Computed properties of MnHI (P63/mmc)

This crystal was modelled from VHI (P63/mmc; itself a randomly generated crystal) by replacing V by Mn.

We optimised the atoms and lattice with plane-wave PBE in GPAW, keeping the symmetry. We then ran MS2 (VASP) and BLYP (VASP) on the result. For comparison we relaxed it with the machine-learned potential SevenNet-0.

Computing times, on virtual CPUs of a shared server
Method | k-points | One run
PBE (GPAW) | 9×9×5 | 2.9 min on 4 CPUs
MS2 (VASP) | 9×9×5 | not given
SevenNet-0 | n/a | under 1 s on 1 CPU
One run is the wall time to compute the 6-atom cell from scratch, at fixed geometry with those k-points, plus any analysis of its bands, orbitals and charges, which differs between methods.

The density of states is a broadened average over interpolated bands, and can be 20% or more from the value at the Fermi level itself. The orbitals' densities at the program's own Fermi level add up to more than the PBE density of states. Two such values in three are over 10% too low, and some by half. Spin-orbit coupling is left out of the properties listed below, though the crystal holds I. The formation energy's elemental references include the I2 molecule and antiferromagnetic fcc Mn. The spins were started parallel, and another order may lie lower.

The crystal is hexagonal (P63/mmc). Its primitive cell in fractional coordinates:
a, b, c = 5.042, 5.042, 7.055 Å; α, β, γ = 90°, 90°, 120°
H 0 0 0
H 0 0 0.5
Mn 0 0 0.25
Mn 0 0 0.75
I 0.6667 0.3333 0.25
I 0.3333 0.6667 0.75

Property | Method and value
Band gap (eV) | PBE gives 0.00, MS2 gives 0.36, BLYP gives 0.00
Formation energy (eV/atom) | PBE gives 0.018, SevenNet-0 gives −0.087
Spin moment per atom (μB) | PBE gives 1.66, MS2 gives 1.67, BLYP gives 1.64
Volume per atom (Å³) | PBE gives 25.89, SevenNet-0 gives 25.71
Bulk modulus (GPa) | SevenNet-0 gives 24
Density of states at E_F (states/eV per atom) | PBE gives 0.22, BLYP gives 0.45

It has no band gap in PBE, and the states at the Fermi level are mainly Mn d.

At 0 K, SevenNet-0 finds no imaginary vibration in a supercell of 48 atoms.